Relaxed structures from a DFT study of Ni on Hf's site in free-standing monolayer 1T-HfS2

They can include metastable forms and reference structures, such as a clean host or a free molecule. Learned potentials proposed many of the starting structures, and made any amorphous part.

A slab (Hf63NiS128), relaxed in r2SCAN+rVV10:
192
Lattice="29.0665 0 0 -14.5333 25.1724 0 0 0 19" pbc="T T F"
S 5.412 1.037 8.047
S 23.654 1.037 8.048
S 3.604 4.169 8.047
S 7.256 4.19 8.044
S 10.895 4.19 8.045
S 14.533 4.189 8.045
S 18.171 4.189 8.044
S 21.811 4.189 8.044
S 25.463 4.169 8.048
S 9.076 7.341 8.045
S 12.714 7.34 8.039
S 16.353 7.34 8.039
S 19.991 7.341 8.044
S 10.894 10.491 8.045
S 14.533 10.492 8.039
S 18.172 10.492 8.045
S 12.714 13.642 8.044
S 16.353 13.642 8.044
S 14.533 16.794 8.043
S 12.725 19.968 8.047
S 16.341 19.967 8.046
S 1.652 0.954 8.145
S 9.067 1.038 8.056
S 12.712 1.041 8.058
S 16.355 1.04 8.059
S 20 1.038 8.058
S 27.413 0.955 8.145
S 0 4.192 8.06
S -1.808 7.333 8.074
S 1.809 7.332 8.074
S 5.432 7.333 8.057
S 23.635 7.333 8.057
S -3.625 10.486 8.075
S 0 10.484 8.082
S 3.625 10.486 8.075
S 7.257 10.489 8.059
S 21.81 10.489 8.058
S -5.444 13.638 8.074
S -1.814 13.635 8.085
S 1.814 13.635 8.086
S 5.445 13.638 8.075
S 9.078 13.643 8.058
S 19.988 13.643 8.057
S -7.265 16.79 8.073
S -3.631 16.784 8.084
S 0 16.782 8.09
S 3.632 16.784 8.086
S 7.265 16.79 8.075
S 10.898 16.802 8.057
S 18.168 16.802 8.056
S -9.087 19.94 8.072
S -5.453 19.93 8.079
S -1.817 19.926 8.084
S 1.818 19.926 8.086
S 5.454 19.93 8.083
S 9.087 19.94 8.074
S -10.903 23.077 8.059
S -7.279 23.073 8.072
S -3.639 23.069 8.073
S 0.001 23.069 8.074
S 3.64 23.069 8.075
S 7.279 23.072 8.075
S 10.903 23.076 8.061
S 14.533 23.264 8.145
Ni 0 0 9.492
Hf 3.586 0 9.493
Hf 7.244 0 9.495
Hf 10.892 0 9.498
Hf 14.533 0 9.5
Hf 18.175 0 9.499
Hf 21.823 0 9.497
Hf 25.481 0 9.494
Hf -1.793 3.105 9.494
Hf 1.793 3.105 9.493
Hf 5.43 3.135 9.477
Hf 9.072 3.144 9.48
Hf 12.713 3.145 9.484
Hf 16.353 3.145 9.484
Hf 19.994 3.144 9.48
Hf 23.636 3.135 9.478
Hf -3.622 6.273 9.496
Hf 0 6.27 9.514
Hf 3.622 6.273 9.497
Hf 7.259 6.285 9.48
Hf 10.896 6.291 9.477
Hf 14.533 6.292 9.474
Hf 18.171 6.291 9.476
Hf 21.808 6.285 9.48
Hf -5.446 9.432 9.499
Hf -1.814 9.429 9.517
Hf 1.814 9.429 9.516
Hf 5.446 9.432 9.499
Hf 9.08 9.437 9.484
Hf 12.716 9.44 9.474
Hf 16.351 9.44 9.474
Hf 19.986 9.437 9.484
Hf -7.266 12.586 9.499
Hf -3.633 12.583 9.515
Hf 0 12.581 9.522
Hf 3.633 12.582 9.516
Hf 7.267 12.586 9.5
Hf 10.901 12.59 9.483
Hf 14.533 12.591 9.476
Hf 18.166 12.59 9.483
Hf -9.087 15.74 9.497
Hf -5.453 15.735 9.514
Hf -1.817 15.732 9.526
Hf 1.818 15.732 9.527
Hf 5.453 15.735 9.516
Hf 9.088 15.74 9.499
Hf 12.72 15.744 9.479
Hf 16.347 15.744 9.479
Hf -10.911 18.899 9.495
Hf -7.275 18.888 9.514
Hf -3.637 18.882 9.521
Hf 0 18.88 9.526
Hf 3.637 18.882 9.523
Hf 7.275 18.887 9.517
Hf 10.912 18.899 9.496
Hf 14.533 18.902 9.477
Hf -9.104 22.038 9.512
Hf -5.461 22.029 9.515
Hf -1.82 22.027 9.514
Hf 1.82 22.027 9.516
Hf 5.461 22.029 9.517
Hf 9.103 22.038 9.514
Hf -12.741 22.066 9.493
Hf 12.74 22.067 9.495
S 0 1.907 10.842
S -12.881 24.219 10.84
S 12.881 24.219 10.842
S 3.63 2.095 10.928
S 7.253 2.099 10.919
S 10.892 2.103 10.923
S 14.533 2.104 10.925
S 18.174 2.104 10.923
S 21.814 2.1 10.92
S 25.437 2.095 10.929
S -1.808 5.204 10.943
S 1.808 5.204 10.943
S 5.445 5.231 10.92
S 9.079 5.241 10.916
S 12.715 5.246 10.915
S 16.352 5.247 10.914
S 19.988 5.242 10.916
S 23.622 5.231 10.92
S -3.634 8.369 10.939
S 3.634 8.369 10.939
S 7.268 8.381 10.923
S 10.901 8.389 10.914
S 14.533 8.391 10.91
S 18.166 8.389 10.914
S 21.799 8.381 10.923
S -5.455 11.529 10.94
S 5.455 11.528 10.941
S 9.089 11.535 10.925
S 12.719 11.538 10.914
S 16.347 11.538 10.914
S 19.978 11.534 10.924
S -7.277 14.684 10.939
S 7.277 14.684 10.941
S 10.909 14.688 10.923
S 14.533 14.69 10.915
S 18.158 14.688 10.922
S -9.102 17.841 10.937
S 9.103 17.841 10.939
S 12.726 17.841 10.919
S 16.342 17.842 10.918
S -10.93 21.005 10.942
S -7.279 20.984 10.949
S 10.931 21.005 10.943
S 14.534 20.982 10.928
S -9.123 24.136 10.942
S -5.469 24.135 10.937
S -1.822 24.132 10.94
S 1.822 24.133 10.941
S 5.468 24.135 10.939
S 9.123 24.136 10.943
S 0 8.377 10.951
S -1.819 11.529 10.954
S 1.819 11.529 10.954
S -3.64 14.681 10.954
S 0 14.68 10.961
S 3.639 14.68 10.955
S -5.459 17.833 10.952
S -1.82 17.833 10.96
S 1.82 17.832 10.961
S 5.459 17.832 10.955
S -3.64 20.983 10.952
S -0.001 20.984 10.954
S 3.639 20.984 10.955
S 7.279 20.984 10.952

A slab (Hf35NiS72, charge -1, net moment 1 μB), relaxed in rev-vdW-DF2:
108
Lattice="21.7761 0 0 -10.888 18.8586 0 0 0 19" pbc="T T F"
S 19.987 1.033 7.933
S 12.694 1.034 8.034
S 16.31 1.043 7.975
S 0.034 4.192 8.009
S 7.241 4.179 8.045
S 10.872 4.189 8.026
S 14.499 4.201 7.996
S 18.139 4.212 7.975
S -1.804 7.337 8.049
S 9.061 7.341 8.033
S 12.696 7.349 8.026
S 16.339 7.348 8.034
S 7.252 10.494 8.05
S 10.889 10.498 8.045
S 7.275 16.734 8.01
S 3.633 16.752 8.049
S 5.386 1.006 8.102
S 9.055 1.032 8.059
S 3.606 4.157 8.054
S 1.811 7.329 8.06
S 5.425 7.33 8.051
S -3.622 10.49 8.072
S 0.003 10.478 8.074
S 3.624 10.48 8.065
S 14.521 10.5 8.06
S -5.439 13.642 8.105
S -1.816 13.62 8.093
S 1.815 13.616 8.074
S 5.446 13.626 8.059
S 9.091 13.656 8.054
S 12.709 13.692 8.105
S -3.646 16.747 8.104
S -0.007 16.751 8.071
S 1.69 0.922 8.164
S -7.263 16.764 8.152
S 10.933 16.93 8.165
Hf 18.225 0.031 9.358
Hf 16.342 3.137 9.412
Hf 19.977 3.059 9.356
Ni 0 -0.002 9.501
Hf 7.228 0.001 9.522
Hf 10.888 -0.001 9.501
Hf 14.547 -0.002 9.48
Hf 1.757 3.044 9.499
Hf 5.409 3.118 9.494
Hf 9.059 3.139 9.488
Hf 12.703 3.139 9.458
Hf -0.003 6.245 9.509
Hf 3.607 6.249 9.503
Hf -3.613 6.26 9.479
Hf 7.243 6.281 9.481
Hf 10.883 6.289 9.47
Hf 14.521 6.288 9.458
Hf -5.444 9.429 9.501
Hf -1.812 9.415 9.515
Hf 1.817 9.414 9.52
Hf 5.444 9.43 9.5
Hf 9.07 9.444 9.482
Hf 12.699 9.443 9.488
Hf -7.274 12.598 9.525
Hf -3.633 12.572 9.545
Hf 0.004 12.57 9.532
Hf 3.645 12.578 9.52
Hf 7.281 12.611 9.499
Hf 10.891 12.613 9.493
Hf -1.817 15.719 9.546
Hf 1.828 15.719 9.514
Hf 5.478 15.74 9.507
Hf 9.129 15.818 9.504
Hf -5.457 15.724 9.59
Hf -9.09 15.797 9.646
Hf -7.34 18.828 9.643
S -0.044 1.926 10.835
S 18.152 2.093 10.849
S 9.194 17.935 10.839
S 10.895 2.107 10.931
S 14.534 2.111 10.899
S -1.821 5.168 10.898
S 1.797 5.202 10.948
S 5.441 5.233 10.942
S 9.072 5.242 10.928
S 12.703 5.238 10.91
S 16.327 5.216 10.899
S -3.634 8.359 10.943
S 7.264 8.379 10.936
S 10.884 8.38 10.928
S 14.51 8.369 10.931
S 9.076 11.529 10.941
S 7.281 14.7 10.948
S 1.832 17.826 10.943
S 5.501 17.852 10.899
S 3.614 2.123 10.991
S 7.255 2.106 10.953
S -0.001 8.36 10.957
S 3.635 8.365 10.951
S -5.452 11.511 10.969
S -1.808 11.51 10.977
S 1.827 11.518 10.968
S 5.462 11.528 10.95
S 12.691 11.521 10.953
S -7.252 14.647 11.029
S -3.611 14.658 11.006
S 0.017 14.669 10.976
S 3.648 14.679 10.956
S 10.855 14.666 10.993
S -5.423 17.816 11.027
S -1.807 17.824 10.969
S -9.101 17.827 11.067

A slab (Hf63NiS128, charge -1, net moment 1 μB), relaxed in r2SCAN+rVV10:
192
Lattice="29.0665 0 0 -14.5333 25.1724 0 0 0 19" pbc="T T F"
S 27.265 1.041 7.933
S 16.343 1.038 8.044
S 19.98 1.038 8.022
S 23.596 1.047 7.969
S 0.034 4.191 8.014
S 10.885 4.184 8.05
S 14.522 4.189 8.032
S 18.156 4.194 8.013
S 21.784 4.204 7.988
S 25.424 4.216 7.972
S -1.805 7.34 8.048
S 9.067 7.337 8.047
S 12.704 7.342 8.031
S 16.342 7.347 8.019
S 19.979 7.353 8.015
S 23.625 7.351 8.026
S 10.889 10.495 8.042
S 14.528 10.5 8.032
S 18.167 10.502 8.035
S 21.806 10.5 8.048
S 12.713 13.652 8.049
S 10.923 23.047 8.012
S 7.275 23.065 8.044
S 5.394 1.004 8.124
S 9.063 1.03 8.085
S 12.705 1.035 8.064
S 3.612 4.155 8.068
S 7.248 4.176 8.065
S 1.813 7.33 8.066
S 5.43 7.327 8.063
S -3.624 10.494 8.066
S 0.004 10.487 8.078
S 3.625 10.484 8.075
S 7.253 10.488 8.06
S -5.442 13.645 8.085
S -1.812 13.638 8.095
S 1.816 13.635 8.092
S 5.444 13.638 8.078
S 9.077 13.647 8.06
S 16.352 13.654 8.054
S 19.99 13.652 8.07
S -7.26 16.796 8.106
S -3.63 16.785 8.11
S 0.001 16.78 8.105
S 3.632 16.781 8.091
S 7.266 16.79 8.074
S 10.904 16.806 8.063
S 14.541 16.808 8.067
S 18.173 16.808 8.09
S -9.079 19.948 8.134
S -5.452 19.928 8.124
S -1.818 19.922 8.108
S 1.816 19.921 8.092
S 5.453 19.925 8.075
S 9.093 19.937 8.064
S 12.743 19.968 8.068
S 16.361 19.999 8.13
S -7.282 23.058 8.131
S -3.643 23.061 8.102
S -0.005 23.063 8.08
S 3.633 23.063 8.061
S 1.698 0.92 8.181
S -10.901 23.071 8.175
S 14.584 23.24 8.184
Hf 25.514 0.036 9.343
Hf 27.261 3.06 9.345
Hf 19.992 3.142 9.438
Hf 23.63 3.138 9.398
Hf 18.169 6.291 9.448
Hf 21.809 6.287 9.44
Ni 0 -0.002 9.501
Hf 7.23 -0.001 9.538
Hf 10.885 -0.002 9.52
Hf 14.533 0 9.498
Hf 18.181 0.002 9.476
Hf 21.836 0 9.46
Hf 1.757 3.044 9.499
Hf 5.409 3.115 9.504
Hf 9.061 3.138 9.5
Hf 12.707 3.143 9.481
Hf 16.351 3.145 9.462
Hf -0.007 6.243 9.499
Hf 3.605 6.245 9.503
Hf -3.615 6.26 9.463
Hf 7.244 6.275 9.488
Hf 10.887 6.288 9.474
Hf 14.528 6.293 9.458
Hf -5.444 9.426 9.482
Hf -1.814 9.416 9.503
Hf 1.813 9.411 9.513
Hf 5.439 9.42 9.501
Hf 9.074 9.435 9.481
Hf 12.711 9.443 9.466
Hf 16.348 9.444 9.46
Hf 19.985 9.439 9.466
Hf -7.267 12.586 9.504
Hf -3.631 12.577 9.52
Hf 0.002 12.573 9.528
Hf 3.634 12.576 9.52
Hf 7.267 12.586 9.501
Hf 10.9 12.596 9.482
Hf 14.531 12.6 9.476
Hf 18.165 12.595 9.486
Hf -9.089 15.746 9.525
Hf -5.452 15.733 9.54
Hf -1.814 15.728 9.544
Hf 1.822 15.729 9.536
Hf 5.459 15.737 9.519
Hf 9.095 15.752 9.501
Hf 12.72 15.761 9.49
Hf 16.346 15.756 9.504
Hf -10.917 18.911 9.545
Hf 0.005 18.879 9.541
Hf 3.646 18.884 9.525
Hf 7.29 18.897 9.512
Hf 10.929 18.928 9.499
Hf 14.54 18.929 9.505
Hf -1.818 22.027 9.536
Hf 1.826 22.029 9.516
Hf 5.472 22.034 9.498
Hf 9.124 22.058 9.495
Hf 12.774 22.131 9.504
Hf -7.276 18.886 9.565
Hf -3.636 18.881 9.554
Hf -9.1 22.036 9.604
Hf -5.46 22.03 9.564
Hf -12.73 22.111 9.661
Hf -10.981 25.138 9.654
S -0.05 1.931 10.818
S 25.434 2.096 10.826
S 12.833 24.252 10.82
S 10.9 2.108 10.936
S 14.538 2.109 10.917
S 18.175 2.11 10.896
S 21.815 2.112 10.87
S -1.828 5.174 10.876
S 1.792 5.205 10.935
S 5.441 5.235 10.936
S 9.08 5.247 10.924
S 16.351 5.249 10.892
S 19.984 5.243 10.878
S 23.61 5.222 10.871
S 12.717 5.25 10.907
S -3.64 8.365 10.917
S -0.007 8.365 10.937
S 3.63 8.367 10.939
S 7.267 8.381 10.926
S 10.901 8.39 10.91
S 14.531 8.391 10.897
S 18.162 8.386 10.894
S 21.793 8.375 10.9
S -5.456 11.521 10.937
S 5.457 11.525 10.942
S 9.089 11.534 10.924
S 12.717 11.536 10.911
S 16.344 11.534 10.91
S 19.975 11.527 10.921
S 7.28 14.684 10.942
S 10.907 14.688 10.927
S 14.528 14.685 10.927
S 18.157 14.678 10.941
S 9.103 17.846 10.938
S 12.718 17.843 10.937
S 3.649 20.989 10.948
S 7.286 20.997 10.934
S 10.921 21.019 10.933
S 1.828 24.137 10.932
S 5.469 24.142 10.912
S 9.138 24.168 10.874
S 3.612 2.123 10.986
S 7.259 2.107 10.954
S -1.819 11.518 10.952
S 1.821 11.521 10.955
S -7.273 14.673 10.958
S -3.633 14.671 10.97
S 0.007 14.673 10.971
S 3.645 14.678 10.96
S -9.091 17.822 10.98
S -5.445 17.821 10.989
S -1.808 17.826 10.982
S 1.829 17.831 10.969
S 5.466 17.836 10.953
S 16.336 17.832 10.958
S -10.891 20.958 11.035
S -7.25 20.969 11.014
S -3.622 20.979 10.987
S 0.012 20.984 10.967
S 14.498 20.982 10.99
S -9.063 24.127 11.031
S -5.446 24.135 10.976
S -1.81 24.135 10.953
S -12.734 24.134 11.067

A slab (Hf35NiS72, charge -2, net moment 2 μB), relaxed in rev-vdW-DF2:
108
Lattice="21.7761 0 0 -10.888 18.8586 0 0 0 19" pbc="T T F"
S 1.767 1.019 8.05
S 5.431 1.03 8.04
S 9.07 1.031 8.043
S 12.706 1.031 8.041
S 16.345 1.03 8.036
S 20.011 1.019 8.049
S 3.608 4.189 8.04
S 7.254 4.189 8.019
S 10.887 4.185 8.017
S 14.522 4.189 8.015
S 18.169 4.189 8.036
S 5.428 7.34 8.046
S 9.068 7.338 8.02
S 12.708 7.338 8.019
S 16.348 7.341 8.043
S 7.246 10.488 8.047
S 10.888 10.483 8.021
S 14.53 10.489 8.046
S 9.065 13.639 8.042
S 12.712 13.64 8.042
S 0.001 4.197 8.051
S -1.798 7.337 8.073
S 1.8 7.337 8.075
S -3.616 10.485 8.074
S 0.001 10.479 8.091
S 3.617 10.484 8.076
S -5.434 13.632 8.076
S -1.813 13.619 8.091
S 1.813 13.618 8.091
S 5.435 13.632 8.076
S -3.635 16.748 8.075
S 0 16.748 8.073
S 3.636 16.747 8.073
S -7.253 16.76 8.054
S 7.254 16.759 8.052
S 10.888 16.818 8.051
Hf 16.37 3.122 9.448
Ni 0 0.001 9.497
Hf 3.501 0 9.499
Hf 7.211 0 9.5
Hf 10.888 0 9.499
Hf 14.566 0 9.497
Hf 18.275 0.001 9.496
Hf -1.75 3.032 9.497
Hf 1.75 3.031 9.498
Hf 5.406 3.121 9.452
Hf 9.061 3.134 9.465
Hf 12.715 3.134 9.462
Hf -3.605 6.244 9.497
Hf 0 6.242 9.547
Hf 3.605 6.244 9.502
Hf 7.244 6.281 9.467
Hf 10.888 6.287 9.459
Hf 14.532 6.281 9.464
Hf -5.444 9.43 9.501
Hf -1.817 9.414 9.536
Hf 1.817 9.414 9.538
Hf 5.444 9.429 9.504
Hf 9.071 9.445 9.468
Hf 12.705 9.445 9.467
Hf -7.283 12.615 9.503
Hf -3.643 12.578 9.537
Hf 0 12.572 9.544
Hf 3.644 12.578 9.538
Hf 7.284 12.615 9.502
Hf 10.888 12.617 9.455
Hf -5.482 15.738 9.549
Hf -1.827 15.725 9.537
Hf 1.827 15.725 9.535
Hf 5.482 15.737 9.547
Hf -9.138 15.827 9.5
Hf 9.137 15.828 9.5
S 0 2.038 10.945
S 3.634 2.098 10.946
S 7.253 2.11 10.926
S 10.889 2.11 10.926
S 14.524 2.11 10.923
S 18.142 2.098 10.942
S 5.454 5.225 10.928
S 9.076 5.239 10.912
S 12.702 5.239 10.91
S 16.323 5.225 10.923
S 7.272 8.374 10.931
S 10.889 8.379 10.913
S 14.505 8.373 10.928
S 9.089 11.523 10.929
S 12.687 11.523 10.929
S 10.888 14.663 10.948
S -9.123 17.84 10.947
S 9.122 17.841 10.945
S -1.824 5.217 10.958
S 1.823 5.217 10.96
S -3.642 8.369 10.956
S 0 8.375 10.983
S 3.642 8.369 10.959
S -5.46 11.519 10.958
S -1.82 11.521 10.984
S 1.82 11.522 10.985
S 5.461 11.52 10.959
S -7.281 14.671 10.962
S -3.634 14.671 10.984
S 0.001 14.675 10.983
S 3.635 14.672 10.983
S 7.281 14.672 10.961
S -5.458 17.83 10.96
S -1.818 17.829 10.956
S 1.819 17.829 10.955
S 5.458 17.83 10.958

A slab (Hf63NiS128, charge -2, net moment 2 μB), relaxed in r2SCAN+rVV10:
192
Lattice="29.0665 0 0 -14.5333 25.1724 0 0 0 19" pbc="T T F"
S 7.266 4.195 8.046
S 21.8 4.195 8.046
S 14.533 16.782 8.046
S 1.782 1.029 8.06
S 5.442 1.038 8.053
S 9.08 1.042 8.06
S 12.716 1.043 8.063
S 16.351 1.043 8.063
S 19.986 1.042 8.06
S 23.625 1.038 8.053
S 27.285 1.029 8.06
S 0 4.199 8.058
S 3.62 4.194 8.053
S 10.899 4.193 8.053
S 14.533 4.193 8.055
S 18.167 4.193 8.053
S 25.447 4.194 8.053
S -1.806 7.339 8.074
S 1.806 7.339 8.074
S 5.442 7.343 8.06
S 9.081 7.343 8.053
S 12.716 7.342 8.053
S 16.351 7.342 8.053
S 19.986 7.343 8.053
S 23.624 7.343 8.06
S -3.627 10.489 8.073
S 0 10.487 8.08
S 3.627 10.489 8.073
S 7.261 10.491 8.063
S 10.898 10.49 8.055
S 14.533 10.489 8.053
S 18.169 10.49 8.055
S 21.805 10.491 8.063
S -5.445 13.638 8.073
S -1.815 13.635 8.08
S 1.815 13.635 8.08
S 5.445 13.638 8.073
S 9.079 13.639 8.063
S 12.715 13.637 8.053
S 16.352 13.637 8.053
S 19.988 13.639 8.063
S -7.263 16.787 8.073
S -3.632 16.783 8.08
S 0 16.782 8.082
S 3.632 16.783 8.08
S 7.263 16.787 8.073
S 10.895 16.788 8.06
S 18.172 16.788 8.061
S -9.08 19.939 8.074
S -5.451 19.929 8.08
S -1.817 19.926 8.08
S 1.817 19.926 8.08
S 5.451 19.929 8.079
S 9.08 19.938 8.074
S 12.712 19.941 8.053
S 16.355 19.941 8.053
S -10.897 23.073 8.059
S -7.274 23.067 8.074
S -3.636 23.069 8.073
S 0 23.069 8.073
S 3.636 23.069 8.072
S 7.274 23.067 8.074
S 10.897 23.073 8.058
S 14.534 23.115 8.06
Ni 0 0 9.497
Hf 3.505 0 9.497
Hf 7.209 0 9.499
Hf 10.877 0 9.502
Hf 14.533 0 9.502
Hf 18.19 0 9.501
Hf 21.858 0 9.499
Hf 25.562 0 9.497
Hf -1.753 3.035 9.497
Hf 1.752 3.036 9.497
Hf 5.406 3.121 9.464
Hf 9.059 3.135 9.486
Hf 12.709 3.142 9.49
Hf 16.358 3.142 9.49
Hf 20.008 3.135 9.485
Hf 23.661 3.121 9.464
Hf -3.604 6.243 9.499
Hf 0 6.242 9.533
Hf 3.605 6.243 9.499
Hf 7.245 6.277 9.486
Hf 10.889 6.287 9.487
Hf 14.533 6.29 9.487
Hf 18.178 6.287 9.487
Hf 21.822 6.277 9.486
Hf -5.438 9.42 9.502
Hf -1.814 9.412 9.516
Hf 1.814 9.412 9.516
Hf 5.439 9.42 9.502
Hf 9.075 9.435 9.491
Hf 12.714 9.441 9.488
Hf 16.353 9.441 9.488
Hf 19.991 9.435 9.49
Hf -7.267 12.586 9.503
Hf -3.633 12.577 9.515
Hf 0 12.573 9.518
Hf 3.633 12.577 9.515
Hf 7.267 12.586 9.503
Hf 10.9 12.595 9.49
Hf 14.533 12.599 9.487
Hf 18.167 12.595 9.491
Hf -5.458 15.737 9.515
Hf -1.819 15.731 9.519
Hf 1.819 15.731 9.519
Hf 5.458 15.737 9.515
Hf -9.095 15.753 9.502
Hf 9.095 15.753 9.502
Hf 12.719 15.76 9.486
Hf 16.347 15.76 9.486
Hf -10.929 18.929 9.5
Hf -7.289 18.895 9.516
Hf -3.645 18.886 9.518
Hf 0 18.882 9.519
Hf 3.645 18.886 9.518
Hf 7.289 18.895 9.516
Hf 10.929 18.929 9.499
Hf 14.533 18.93 9.464
Hf -5.475 22.037 9.516
Hf -1.824 22.03 9.515
Hf 1.825 22.03 9.514
Hf 5.475 22.037 9.515
Hf -12.781 22.137 9.497
Hf -9.128 22.052 9.533
Hf 9.128 22.051 9.533
Hf 12.781 22.137 9.497
S 0 2.058 10.934
S 3.635 2.099 10.936
S 7.258 2.105 10.925
S 10.896 2.103 10.931
S 14.533 2.103 10.932
S 18.171 2.103 10.93
S 21.809 2.105 10.925
S 25.431 2.099 10.936
S -1.821 5.23 10.943
S 1.822 5.23 10.943
S 5.452 5.233 10.925
S 9.081 5.243 10.924
S 12.716 5.246 10.926
S 16.351 5.246 10.925
S 19.986 5.243 10.923
S 23.615 5.233 10.925
S -3.638 8.383 10.941
S 3.638 8.383 10.941
S 7.27 8.384 10.931
S 10.901 8.389 10.926
S 14.533 8.391 10.925
S 18.166 8.389 10.926
S 21.797 8.384 10.931
S -5.455 11.533 10.941
S 5.455 11.533 10.941
S 9.088 11.535 10.932
S 12.718 11.538 10.926
S 16.348 11.537 10.926
S 19.979 11.535 10.932
S -7.273 14.682 10.942
S 7.273 14.682 10.941
S 10.907 14.685 10.931
S 14.533 14.687 10.924
S 18.16 14.685 10.931
S -9.092 17.831 10.941
S 9.092 17.831 10.941
S 12.728 17.835 10.925
S 16.339 17.835 10.925
S -10.915 20.98 10.944
S 10.915 20.98 10.943
S 14.533 20.975 10.936
S -12.751 24.144 10.934
S -9.093 24.135 10.943
S -5.454 24.131 10.941
S -1.818 24.13 10.941
S 1.818 24.13 10.941
S 5.455 24.131 10.94
S 9.093 24.135 10.943
S 12.751 24.144 10.934
S 0 8.388 10.954
S -1.819 11.534 10.951
S 1.819 11.534 10.951
S -3.636 14.682 10.951
S 0 14.683 10.954
S 3.636 14.682 10.951
S -5.454 17.83 10.951
S -1.818 17.831 10.954
S 1.818 17.831 10.953
S 5.454 17.83 10.951
S -7.269 20.978 10.954
S -3.635 20.98 10.951
S 0 20.98 10.951
S 3.635 20.98 10.951
S 7.269 20.978 10.954
